Relaxed point defects in Zn2SnSiP4 (I-4)

Each is one defect in a periodic cell, named by the atoms that it adds and removes. Nearby atoms may have rearranged, and its site needn't be the most stable one. Unless it was free, the lattice is the bulk crystal's, which may come from another functional.

Al in place of one Si atom (AlP24Si5Sn6Zn12, charge +1), relaxed in r2SCAN:
48
Lattice="2.756 -8.2679 -5.4499 2.756 8.2679 -5.4499 8.2679 -2.756 5.4499" pbc="T T T"
Zn 5.285 -2.544 -8.422
Si 8.235 -0.043 -8.101
P 3.987 -1.401 -6.885
P 9.519 -1.44 -6.885
P 6.992 1.38 -6.898
P 4.022 4.14 -6.933
Sn 5.477 0.004 -5.491
Sn 11.023 -0.024 -5.467
Sn 5.511 -5.605 -5.372
Zn 8.332 -2.755 -5.357
Zn 2.754 8.259 -5.444
P 7.023 4.136 -4.166
P 4.006 1.411 -4.126
P 4.147 -4.017 -4.006
P 6.844 -1.502 -4.04
P 12.424 -1.489 -3.991
P 9.615 1.507 -4.03
P 4.164 6.977 -4.01
P 6.857 -7.079 -3.888
P 9.692 -3.977 -3.901
Al 5.527 2.775 -3.126
Zn 8.478 -0.25 -2.993
Zn 2.721 -0.017 -2.769
Zn 2.764 -5.504 -2.74
Zn 8.294 -5.534 -2.74
Si 5.515 -2.754 -2.72
Si 11.06 -2.724 -2.685
Si 11.004 2.748 -2.728
P 6.815 -4.138 -1.517
P 4.276 -1.306 -1.511
P 1.272 1.349 -1.457
P 9.754 4.15 -1.475
P 9.767 -6.888 -1.448
P 9.774 -1.364 -1.439
P 6.246 1.878 -1.089
P 4.775 3.624 -1.077
Zn 5.553 -5.49 -0.089
Sn 2.798 -2.718 -0.091
Zn 11.031 0.032 -0.055
Zn 11.008 -5.537 0.022
Sn 8.258 -2.764 -0.014
Sn 8.268 2.835 0.044
Zn 5.451 -0.026 0.081
P 9.62 -4.273 1.439
P 6.92 -1.235 1.441
P 9.653 1.232 1.434
Zn 5.53 -2.723 2.692
Si 8.28 0 2.752

Al in place of one Si atom (AlP64Si15Sn16Zn32, charge -1), relaxed in r2SCAN:
128
Lattice="0 -11.0239 -10.8998 -11.0239 0 -10.8998 11.0239 0 -10.8998" pbc="T T T"
Si 2.752 -11.018 -29.97
Zn 0.004 -8.267 -29.958
P 1.498 -9.644 -28.692
Sn -5.5 -11.021 -27.248
Sn -0.034 -11.016 -27.244
Sn 5.51 -11.018 -27.238
P -1.447 -9.568 -25.833
P 4.117 -9.519 -25.801
P 1.45 -6.965 -25.835
Si -5.499 -8.27 -24.528
Al 0.003 -8.267 -24.531
Si 5.504 -8.264 -24.526
Zn -2.752 -5.512 -24.501
Si 0.002 -2.765 -24.526
P 6.771 -9.648 -23.254
P 1.303 -9.703 -23.214
P -4.244 -9.644 -23.246
P 4.248 -6.888 -23.246
P -1.297 -6.833 -23.214
P 1.26 -4.145 -23.248
Zn -5.505 -11.017 -21.804
Zn 5.508 -11.022 -21.802
Sn -8.262 -8.264 -21.796
Sn 2.752 -8.299 -21.799
Sn 8.266 -8.268 -21.793
Sn -2.749 -8.234 -21.799
Zn -5.503 -5.512 -21.804
Zn -0.023 -5.506 -21.789
Sn -2.753 -2.765 -21.797
Sn 2.754 -2.758 -21.801
P -1.369 -9.764 -20.356
P 1.375 -6.77 -20.355
P -6.878 -9.767 -20.345
P 4.156 -9.765 -20.332
P 9.66 -9.765 -20.347
P -4.152 -6.768 -20.332
P 6.881 -6.765 -20.342
P 4.148 -4.251 -20.345
P -1.367 -4.242 -20.327
P 1.372 -1.257 -20.345
Si -2.75 -11.017 -19.081
Zn -5.506 -8.269 -19.072
Zn 0.004 -8.268 -19.081
Zn 5.51 -8.265 -19.07
Si -2.759 -5.509 -19.073
Si 2.756 -5.517 -19.081
Zn -5.508 -2.757 -19.069
Zn 0.004 -2.754 -19.067
Zn 5.516 -2.754 -19.066
P -4.014 -9.644 -17.802
P 1.501 -9.641 -17.802
P 7.001 -9.644 -17.827
P -6.995 -6.89 -17.829
P -1.493 -6.895 -17.804
P 4.019 -6.89 -17.801
P 9.534 -6.889 -17.794
P -4.012 -4.128 -17.795
P 1.504 -4.129 -17.805
P 7.014 -4.13 -17.801
P -1.495 -1.392 -17.819
P 4.018 -1.378 -17.802
Zn -2.756 -8.266 -16.354
Zn 2.761 -8.268 -16.352
Zn 8.264 -8.293 -16.37
Zn -8.257 -8.239 -16.369
Sn 0 -5.508 -16.35
Zn -2.75 -2.75 -16.354
Zn 2.753 -2.749 -16.35
Sn -10.985 -5.517 -16.344
Sn -5.519 -5.513 -16.349
Sn 5.519 -5.515 -16.338
P -1.387 -9.525 -14.897
P 4.128 -9.526 -14.896
P -4.124 -7.009 -14.897
P 1.391 -7.007 -14.898
P 6.912 -7.015 -14.903
P -6.896 -4.005 -14.896
P -1.385 -4.011 -14.895
P 4.127 -4.006 -14.898
P 9.644 -4.021 -14.901
P -4.122 -1.503 -14.894
P 1.385 -1.488 -14.904
P 6.902 -1.502 -14.898
Si 0.002 -8.267 -13.627
Zn -8.261 -5.508 -13.638
Zn -2.757 -5.51 -13.62
Zn 2.761 -5.507 -13.619
Si -5.509 -2.755 -13.634
Si 5.515 -2.755 -13.618
Si 0.003 -2.745 -13.627
Zn -8.262 -0.003 -13.619
Zn -2.759 -0.002 -13.636
Zn 2.758 -0.001 -13.601
Zn 8.268 -0.002 -13.618
P 1.262 -9.651 -12.353
P -1.257 -6.886 -12.352
P 4.26 -6.886 -12.357
P -4.255 -4.137 -12.352
P 1.261 -4.134 -12.355
P 6.771 -4.137 -12.359
P -6.762 -1.376 -12.35
P 4.26 -1.375 -12.357
P 9.769 -1.376 -12.354
P -1.253 -1.366 -12.348
Zn -5.514 -5.516 -10.903
Zn 0.003 -5.506 -10.903
Sn -2.75 -2.752 -10.904
Sn 2.756 -2.746 -10.897
Zn 0.029 -0.004 -10.889
P 4.151 -4.25 -9.457
P 6.879 -1.26 -9.456
P 1.37 -6.767 -9.449
P -1.368 -4.251 -9.447
P -4.141 -1.257 -9.447
P 1.372 -1.267 -9.425
Si -2.746 -5.515 -8.17
Si 2.762 -5.503 -8.184
Zn 0 -2.758 -8.167
Si 2.765 -0.002 -8.172
Si 8.268 -0.007 -8.183
P 1.5 -4.119 -6.92
P -1.498 -1.382 -6.905
P 4.021 -1.383 -6.896
Zn 2.755 -2.759 -5.456
Zn -2.747 -2.76 -5.448
Sn 0.004 -0.003 -5.45
P 1.39 -1.5 -3.996
Zn 0.001 -0.002 -0.001

In in place of one Si atom (InP24Si5Sn6Zn12, charge -1), loosely relaxed in r2SCAN:
48
Lattice="2.756 -8.2679 -5.4499 2.756 8.2679 -5.4499 8.2679 -2.756 5.4499" pbc="T T T"
Zn 5.517 -0.009 -10.888
Zn 5.507 -2.757 -8.157
Si 8.267 -0.005 -8.166
Zn 5.495 2.758 -8.157
P 3.993 -1.417 -6.947
P 9.526 -1.398 -6.899
P 7 1.372 -6.902
P 3.998 4.133 -6.899
P 6.903 -3.992 -6.76
Sn 5.468 -0.033 -5.49
Sn 5.493 -5.482 -5.416
Zn 2.753 -2.757 -5.442
Zn 8.255 -2.717 -5.39
P 3.996 1.382 -4.138
P 7.036 4.14 -4.134
P 6.889 -7.014 -3.992
P 4.1 -4.006 -3.958
P 9.668 -4.022 -4.027
P 6.871 -1.454 -3.981
P 12.406 -1.497 -3.994
P 9.621 1.486 -4.01
P 4.136 6.992 -3.991
Zn 8.299 -5.514 -2.769
Zn 2.722 -0.026 -2.778
Si 11.02 -2.769 -2.731
Si 5.508 -2.732 -2.721
Zn 8.265 -0.007 -2.717
Si 10.998 2.744 -2.724
In 5.514 2.759 -2.729
P 9.776 -6.887 -1.459
P 6.802 -4.14 -1.511
P 9.74 -1.39 -1.509
P 4.258 -1.319 -1.478
P 1.28 1.359 -1.434
P 9.76 4.131 -1.44
P 6.889 1.241 -1.317
Zn 5.547 -5.497 -0.056
Zn 10.983 -0.03 -0.057
Sn 8.265 -8.269 -0.008
Sn 8.26 -2.755 -0.016
Sn 2.783 -2.724 -0.037
Sn 8.314 2.708 0.031
Zn 5.536 -0.04 0.061
P 9.611 -4.28 1.443
P 6.93 -1.274 1.502
P 9.711 1.236 1.479
Zn 5.537 -2.743 2.724
Si 8.311 -0.001 2.744

In in place of one Si atom (InP24Si5Sn6Zn12, charge +1), loosely relaxed in r2SCAN:
48
Lattice="2.756 -8.2679 -5.4499 2.756 8.2679 -5.4499 8.2679 -2.756 5.4499" pbc="T T T"
Zn 5.531 -2.762 -8.161
Si 8.268 -0.009 -8.168
Zn 5.497 2.755 -8.16
P 3.986 -1.425 -6.939
P 9.524 -1.409 -6.893
P 7.005 1.386 -6.902
P 3.995 4.129 -6.9
P 6.91 -3.991 -6.719
Sn 5.476 -0.027 -5.521
Sn 5.481 -5.494 -5.411
Zn 8.281 -2.712 -5.383
Zn 2.763 8.259 -5.44
P 3.979 1.366 -4.123
P 7.04 4.148 -4.112
P 6.894 -7.013 -3.976
P 4.08 -4.007 -3.956
P 9.656 -4.035 -4.012
P 12.414 -1.487 -3.995
P 6.868 -1.439 -3.981
P 9.609 1.48 -4.011
P 4.13 6.983 -3.982
Zn 8.297 -5.522 -2.759
Si 11.028 -2.771 -2.762
Zn 2.709 -0.03 -2.768
In 5.504 2.764 -2.756
Si 5.504 -2.737 -2.741
Zn 8.263 0.009 -2.73
Si 10.996 2.745 -2.745
P 9.778 -6.876 -1.457
P 6.791 -4.142 -1.508
P 9.757 -1.385 -1.496
P 4.258 -1.319 -1.476
P 1.275 1.348 -1.428
P 9.772 4.136 -1.437
P 6.872 1.227 -1.289
Zn 5.545 -5.494 -0.063
Sn 2.779 -2.724 -0.056
Zn 10.985 -0.008 -0.068
Sn 8.27 -8.271 -0.026
Zn 11.02 -5.513 0.005
Sn 8.259 -2.757 -0.033
Sn 8.322 2.718 0.017
Zn 5.518 -0.052 0.065
P 9.619 -4.271 1.446
P 6.933 -1.282 1.506
P 9.728 1.241 1.493
Zn 5.544 -2.734 2.728
Si 8.313 0.003 2.742

In in place of one Si atom (InP24Si5Sn6Zn12, atomic moments summing to 0.6 μB), loosely relaxed in r2SCAN:
48
Lattice="2.756 -8.2679 -5.4499 2.756 8.2679 -5.4499 8.2679 -2.756 5.4499" pbc="T T T"
Zn 5.528 -2.768 -8.158
Si 8.272 -0.013 -8.164
Zn 5.499 2.748 -8.152
P 3.997 -1.429 -6.939
P 9.53 -1.409 -6.894
P 7.007 1.37 -6.898
P 3.999 4.122 -6.895
P 6.914 -3.998 -6.731
Sn 5.48 -0.041 -5.502
Sn 5.489 -5.495 -5.405
Zn 2.755 -2.762 -5.441
Zn 8.279 -2.719 -5.38
Zn 2.766 8.253 -5.436
P 3.992 1.364 -4.128
P 7.042 4.139 -4.119
P 6.898 -7.024 -3.983
P 4.091 -4.012 -3.953
P 9.668 -4.037 -4.013
P 6.876 -1.455 -3.974
P 12.415 -1.5 -3.99
P 9.618 1.476 -4.008
P 4.139 6.981 -3.984
Zn 8.302 -5.526 -2.76
Zn 2.72 -0.037 -2.772
Si 11.031 -2.778 -2.742
Si 5.508 -2.742 -2.726
Zn 8.269 -0.004 -2.719
Si 11.003 2.736 -2.733
In 5.514 2.756 -2.743
P 9.78 -6.888 -1.454
P 6.801 -4.149 -1.508
P 9.753 -1.398 -1.497
P 4.26 -1.328 -1.471
P 1.286 1.345 -1.428
P 9.774 4.124 -1.436
P 6.885 1.226 -1.295
Zn 5.547 -5.501 -0.057
Zn 10.984 -0.026 -0.058
Sn 8.273 -8.278 -0.012
Sn 8.26 -2.764 -0.021
Sn 2.784 -2.734 -0.042
Sn 8.326 2.709 0.029
Zn 5.531 -0.06 0.07
P 9.616 -4.28 1.445
P 6.939 -1.289 1.512
P 9.722 1.231 1.491
Zn 5.544 -2.749 2.734
Si 8.317 -0.007 2.751

Cu in place of one Zn atom (CuP24Si6Sn6Zn11, atomic moments summing to 0.6 μB), loosely relaxed in r2SCAN:
48
Lattice="2.756 -8.2679 -5.4499 2.756 8.2679 -5.4499 8.2679 -2.756 5.4499" pbc="T T T"
Zn 5.508 0.011 -10.872
Zn 5.507 -2.759 -8.182
P 6.985 1.427 -6.981
P 4.03 4.088 -6.967
P 7.008 -4.124 -6.907
P 4.008 -1.413 -6.888
P 9.512 -1.379 -6.891
Sn 5.511 0.026 -5.492
Zn 2.767 2.774 -5.468
Sn 5.484 5.495 -5.487
Sn 5.504 -5.498 -5.441
Zn 2.748 -2.778 -5.42
Zn 8.26 -2.758 -5.442
Sn 11.042 -0.02 -5.427
P 6.898 -7.009 -4.002
P 9.632 -4.027 -3.995
P 6.89 -1.479 -4.01
P 4.125 1.495 -4.007
P 9.63 1.49 -4.007
P 6.882 4.024 -4.007
P 4.131 6.996 -4.004
P 4.113 -4.061 -3.928
P 12.44 -1.488 -3.92
Cu 2.751 -5.5 -2.752
Si 5.507 -8.264 -2.738
Zn 8.257 -5.517 -2.72
Si 11.019 -2.768 -2.721
Si 5.504 -2.737 -2.731
Zn 2.751 0.003 -2.724
Zn 8.266 -0.004 -2.726
Si 5.509 2.757 -2.728
Si 11.011 2.76 -2.717
Zn 8.253 5.513 -2.729
P 6.766 -4.137 -1.458
P 9.767 -1.374 -1.452
P 6.765 1.365 -1.459
P 9.766 -6.891 -1.446
P 4.249 -1.363 -1.448
P 1.254 1.372 -1.445
P 9.758 4.159 -1.442
Zn 5.485 -5.508 -0.021
Sn 8.266 -2.756 -0.003
Zn 5.514 -0.003 0.006
Sn 8.26 2.757 -0.008
P 9.648 1.26 1.443
P 9.645 -4.253 1.464
P 6.882 -1.266 1.457
Si 8.271 -0.001 2.725

Cu in place of one Zn atom (CuP64Si16Sn16Zn31, charge -1), relaxed in r2SCAN:
128
Lattice="0 -11.0239 -10.8998 -11.0239 0 -10.8998 11.0239 0 -10.8998" pbc="T T T"
Si 2.737 -11 -29.954
P 1.454 -9.588 -28.758
Sn 0.027 -10.997 -27.278
Zn 2.732 -8.286 -27.277
P -1.386 -9.528 -25.807
P 4.115 -9.52 -25.801
P 1.385 -7.008 -25.807
Zn -8.272 -11.018 -24.507
Zn -2.75 -11.021 -24.525
Zn 8.266 -11.023 -24.511
Si 0 -8.269 -24.539
Si 5.511 -8.274 -24.526
Zn -2.754 -5.513 -24.524
Zn 2.75 -5.515 -24.526
P -4.253 -9.653 -23.255
P 1.257 -9.651 -23.257
P -1.256 -6.89 -23.254
P 4.254 -6.885 -23.256
P 1.262 -4.135 -23.251
P 6.772 -9.645 -23.249
Zn -5.521 -11.016 -21.797
Zn 11.002 -11.002 -21.777
Sn -2.758 -8.268 -21.799
Sn 2.757 -8.269 -21.801
Sn 8.296 -8.298 -21.762
Zn 0 -5.511 -21.804
Zn 5.519 -5.52 -21.798
Sn 2.75 -2.749 -21.784
P -6.892 -9.762 -20.348
P -1.369 -9.768 -20.346
P 4.145 -9.765 -20.347
P 9.703 -9.731 -20.288
P -4.146 -6.771 -20.345
P 1.369 -6.77 -20.346
P 6.889 -6.772 -20.346
P -1.367 -4.253 -20.347
P 4.147 -4.256 -20.346
P 1.365 -1.249 -20.34
Si 8.287 -11.012 -19.095
Zn -5.523 -8.271 -19.069
Zn 0.001 -8.27 -19.067
Zn 5.522 -8.267 -19.068
Cu 11.019 -8.267 -19.071
Si -2.756 -5.511 -19.077
Si 2.759 -5.512 -19.073
Si 8.285 -5.536 -19.054
Zn -5.511 -2.758 -19.069
Zn 5.513 -2.757 -19.062
Zn -0.004 -2.747 -19.065
P 9.568 -6.949 -17.859
P -4.018 -9.643 -17.8
P 1.499 -9.645 -17.799
P 7.016 -9.645 -17.804
P -7.017 -6.892 -17.805
P -1.497 -6.895 -17.801
P 4.017 -6.896 -17.8
P -4.011 -4.131 -17.798
P 1.496 -4.13 -17.802
P 7.013 -4.133 -17.804
P -1.498 -1.374 -17.798
P 4.012 -1.38 -17.806
Sn 5.518 -11.02 -16.352
Zn 8.29 -8.25 -16.377
Sn -5.519 -5.517 -16.352
Sn 10.996 -5.542 -16.379
Zn -2.75 -2.751 -16.351
Zn 2.757 -2.751 -16.351
Zn -2.759 -8.269 -16.349
Zn 2.758 -8.268 -16.347
Sn 0.001 -5.511 -16.341
Sn 5.52 -5.51 -16.344
Zn 8.266 -2.762 -16.348
Sn 5.502 -0.003 -16.343
P -1.388 -9.524 -14.893
P 4.126 -9.529 -14.894
P -4.126 -7.009 -14.896
P 1.388 -7.012 -14.892
P 6.907 -7.017 -14.902
P -6.9 -4.013 -14.896
P -1.39 -4.015 -14.891
P 4.123 -4.014 -14.896
P 9.641 -4.018 -14.899
P -4.125 -1.499 -14.895
P 1.383 -1.497 -14.9
P 6.9 -1.497 -14.895
Si 0 -8.269 -13.613
Si 5.512 -8.264 -13.626
Zn -2.752 -5.521 -13.608
Zn 2.759 -5.513 -13.612
Si -5.513 -2.757 -13.623
Si 0.005 -2.756 -13.625
Si 5.512 -2.757 -13.626
Si 11.02 -2.758 -13.626
Zn 2.755 -0.004 -13.625
P -4.253 -4.139 -12.351
P 6.773 -4.141 -12.354
P -1.261 -1.378 -12.352
P 4.253 -1.375 -12.352
P 1.259 -9.647 -12.339
P -1.259 -6.892 -12.339
P 4.251 -6.893 -12.349
P 1.254 -4.144 -12.347
P -6.771 -1.376 -12.349
P 9.771 -1.37 -12.349
Sn 2.725 -8.238 -10.862
Zn 0.019 -5.534 -10.877
Zn 5.508 -5.513 -10.905
Sn -2.752 -2.764 -10.886
Sn 2.757 -2.763 -10.898
Sn 8.266 -2.751 -10.899
Zn 0 -0.002 -10.904
Zn 5.516 0 -10.904
P 1.318 -6.805 -9.387
P -1.367 -4.262 -9.441
P 4.144 -4.256 -9.446
P -4.148 -1.255 -9.448
P 1.367 -1.259 -9.446
P 6.88 -1.258 -9.446
Si 2.735 -5.526 -8.195
Zn 0.003 -2.767 -8.165
Si -2.759 -0.002 -8.173
Si 2.757 -0.003 -8.177
P 1.497 -4.14 -6.898
P -1.498 -1.385 -6.902
P 4.014 -1.384 -6.899
Zn 2.749 -2.762 -5.453
Sn -0.003 -0.002 -5.442
P 1.39 -1.498 -3.992

Cu in place of one Zn atom (CuP64Si16Sn16Zn31, charge +1, atomic moments summing to 1.2 μB), relaxed in r2SCAN:
128
Lattice="0 -11.0239 -10.8998 -11.0239 0 -10.8998 11.0239 0 -10.8998" pbc="T T T"
Zn -0.001 -11.012 -32.679
P 1.473 -9.62 -28.803
Sn 0.008 -11.012 -27.278
P -1.385 -9.521 -25.822
P 4.111 -9.532 -25.817
P 1.381 -7.014 -25.823
Zn -8.269 -11.02 -24.512
Zn -2.752 -11.022 -24.537
Si -0.002 -8.268 -24.536
P -4.245 -9.653 -23.267
P 1.258 -9.655 -23.269
P 6.775 -9.649 -23.252
P -1.261 -6.883 -23.266
P 4.244 -6.885 -23.269
P 1.259 -4.146 -23.266
Zn -0.002 -11.021 -21.811
Zn 5.509 -11.022 -21.809
Sn -8.286 -8.26 -21.761
Sn -2.755 -8.266 -21.802
Sn 2.75 -8.27 -21.805
Sn 8.283 -8.276 -21.758
Zn -0.001 -5.514 -21.811
Sn -2.756 -2.759 -21.797
Sn 2.757 -2.764 -21.803
P -6.868 -9.772 -20.359
P -1.366 -9.765 -20.357
P 4.141 -9.767 -20.358
P -4.146 -6.767 -20.354
P 1.364 -6.771 -20.357
P 6.864 -6.764 -20.357
P -1.365 -4.259 -20.355
P 4.146 -4.259 -20.353
P 1.37 -1.265 -20.354
P 9.684 -9.751 -20.282
Si -2.754 -11.022 -19.081
Si 2.752 -11.021 -19.079
Zn -5.508 -8.27 -19.077
Zn 0.001 -8.269 -19.075
Zn 5.505 -8.268 -19.078
Si -8.267 -5.503 -19.062
Si -2.753 -5.516 -19.078
Si 2.753 -5.516 -19.08
Zn -5.511 -2.757 -19.073
Zn 0.001 -2.761 -19.075
Si -2.759 -0.01 -19.063
P 9.55 -6.919 -17.902
P -4.014 -9.64 -17.809
P 1.495 -9.638 -17.806
P 7.001 -9.639 -17.81
P -7.003 -6.899 -17.809
P -1.494 -6.901 -17.807
P 4.011 -6.899 -17.808
P -4.015 -4.13 -17.812
P 1.495 -4.132 -17.809
P 7.003 -4.121 -17.804
P -1.497 -1.398 -17.803
P 4.019 -1.393 -17.806
Zn -8.292 -8.274 -16.389
Zn -2.755 -8.269 -16.354
Zn 2.753 -8.268 -16.352
Zn 8.288 -8.26 -16.389
Sn 5.505 -5.51 -16.351
Zn 2.753 -2.76 -16.357
Sn -0.003 -11.022 -16.347
Sn -5.51 -5.514 -16.344
Sn 0.001 -5.517 -16.346
Zn -2.757 -2.765 -16.348
P -1.389 -9.522 -14.898
P 4.119 -9.525 -14.898
P -4.12 -7.013 -14.9
P 1.388 -7.014 -14.896
P 6.909 -7.007 -14.918
P -6.903 -4.011 -14.906
P -1.393 -4.023 -14.897
P 4.117 -4.013 -14.899
P 9.632 -4.013 -14.908
P -4.124 -1.501 -14.905
P 1.388 -1.5 -14.911
P 6.903 -1.497 -14.899
Zn -2.758 -11.019 -13.621
Si -5.517 -8.267 -13.634
Si 0 -8.27 -13.616
Si 5.516 -8.27 -13.632
Zn -8.275 -5.516 -13.639
Zn -2.754 -5.521 -13.612
Zn 2.757 -5.517 -13.62
Zn 8.268 -5.51 -13.629
Si -5.513 -2.757 -13.628
Si -0.007 -2.76 -13.628
Si 5.51 -2.756 -13.628
Zn 2.752 -0.006 -13.629
P 4.247 -6.888 -12.353
P -4.254 -4.143 -12.361
P 1.262 -4.15 -12.351
P 6.771 -4.142 -12.361
P -6.771 -1.374 -12.358
P -1.261 -1.369 -12.365
P 4.249 -1.372 -12.359
P 9.761 -1.363 -12.352
P 1.259 -9.651 -12.343
P -1.259 -6.89 -12.341
Zn -5.522 -5.514 -10.915
Zn -0.003 -5.527 -10.877
Zn 5.513 -5.514 -10.909
Sn -2.762 -2.75 -10.903
Sn 2.752 -2.754 -10.894
Zn -5.505 0 -10.915
P 4.144 -4.259 -9.458
P -1.375 -4.248 -9.455
P -4.148 -1.253 -9.453
P 1.362 -1.252 -9.454
P 6.879 -1.253 -9.46
P 1.337 -6.787 -9.379
Cu -0.001 -8.269 -8.186
Si -2.772 -5.504 -8.184
Zn -5.512 -2.758 -8.177
Zn -0.003 -2.753 -8.177
Si -8.254 -0.011 -8.187
P 1.494 -4.116 -6.903
P -1.497 -1.383 -6.91
P 4.016 -1.384 -6.914
Sn -0.014 -5.524 -5.479
Zn -2.756 -2.751 -5.456
Zn 2.755 -2.747 -5.451
Sn -5.509 -0.003 -5.452
Sn 5.507 0.001 -5.444
P 1.391 -1.491 -3.998
Si 0.003 -2.753 -2.728

Ag in place of one Zn atom (AgP24Si6Sn6Zn11, charge +1), loosely relaxed in r2SCAN:
48
Lattice="2.756 -8.2679 -5.4499 2.756 8.2679 -5.4499 8.2679 -2.756 5.4499" pbc="T T T"
Zn 5.508 0.005 -10.881
Zn 5.512 -2.768 -8.176
Si 8.272 -0.028 -8.187
Ag 5.508 2.756 -8.176
P 7.015 -4.129 -6.903
P 4.008 -1.426 -6.892
P 9.509 -1.418 -6.897
P 7.062 1.329 -6.865
P 3.939 4.16 -6.864
Sn 5.513 -5.506 -5.457
Sn 5.502 -0.017 -5.462
Sn 11.008 -0.032 -5.452
Sn 5.488 5.518 -5.458
Zn 2.749 -2.768 -5.431
Zn 8.261 -2.77 -5.438
Zn 2.749 2.747 -5.431
Zn 8.254 2.755 -5.444
P 6.887 -7.017 -3.991
P 9.592 -4.077 -3.98
P 4.186 -3.982 -3.976
P 12.338 -1.561 -3.961
P 6.918 -1.482 -3.982
P 4.123 1.479 -3.987
P 9.625 1.478 -3.983
P 6.887 4.018 -3.995
P 4.107 7.004 -3.986
Zn 8.237 -5.553 -2.702
Si 10.971 -2.812 -2.716
Si 5.538 -2.724 -2.709
Zn 2.749 -0.002 -2.716
Zn 8.272 -0.009 -2.713
Si 5.512 2.751 -2.726
Zn 8.257 5.507 -2.736
P 6.763 1.35 -1.452
P 9.761 -6.899 -1.423
P 6.765 -4.164 -1.438
P 4.247 -1.361 -1.433
P 9.762 -1.381 -1.432
P 1.247 1.363 -1.433
P 9.739 4.17 -1.425
Sn 8.257 -2.763 0
Zn 5.511 -0.003 0.012
Sn 8.252 2.743 -0.005
P 9.651 -4.251 1.471
P 6.876 -1.27 1.468
P 9.644 1.258 1.467
Si 8.24 -5.486 2.72
Si 8.264 -0.006 2.734

Ag in place of one Zn atom (AgP24Si6Sn6Zn11, atomic moments summing to 0.6 μB), relaxed in r2SCAN:
48
Lattice="2.756 -8.2679 -5.4499 2.756 8.2679 -5.4499 8.2679 -2.756 5.4499" pbc="T T T"
Zn 5.512 -0.003 -10.888
Zn 5.513 -2.768 -8.184
P 7.018 -4.129 -6.913
P 4.014 -1.418 -6.898
P 9.541 -1.414 -6.898
P 7.084 1.333 -6.924
P 3.937 4.184 -6.918
Sn 5.513 0.006 -5.482
Sn 5.525 -5.507 -5.443
Zn 2.749 -2.767 -5.427
Zn 8.269 -2.766 -5.444
Sn 11.022 -0.018 -5.43
P 6.902 -7.018 -3.997
P 9.608 -4.063 -3.998
P 4.21 -3.951 -3.987
P 12.344 -1.587 -3.976
P 6.925 -1.464 -4.012
P 4.137 1.497 -4.016
P 9.639 1.503 -4.004
P 6.884 4.019 -4.02
P 4.129 6.998 -4
Si 5.546 -8.315 -2.738
Ag 2.756 -5.507 -2.747
Zn 8.256 -5.544 -2.71
Si 10.973 -2.809 -2.71
Si 5.56 -2.705 -2.714
Zn 2.757 0.01 -2.733
Zn 8.279 0.013 -2.733
Si 5.518 2.757 -2.734
P 6.783 -4.14 -1.453
P 4.258 -1.351 -1.456
P 9.76 -1.373 -1.457
P 6.771 1.364 -1.466
P 9.768 -6.9 -1.434
P 1.262 1.372 -1.442
P 9.73 4.175 -1.447
Zn 5.506 -5.506 -0.011
Sn 2.741 -2.754 -0.036
Sn 8.27 -2.751 0.002
Zn 5.518 0.003 0.004
Zn 11.024 0.001 -0.006
Sn 8.26 2.747 -0.009
P 9.649 1.254 1.445
P 9.65 -4.245 1.457
P 6.889 -1.257 1.454
Si 8.228 -5.462 2.723
Zn 5.503 -2.754 2.702
Si 8.274 -0.001 2.732
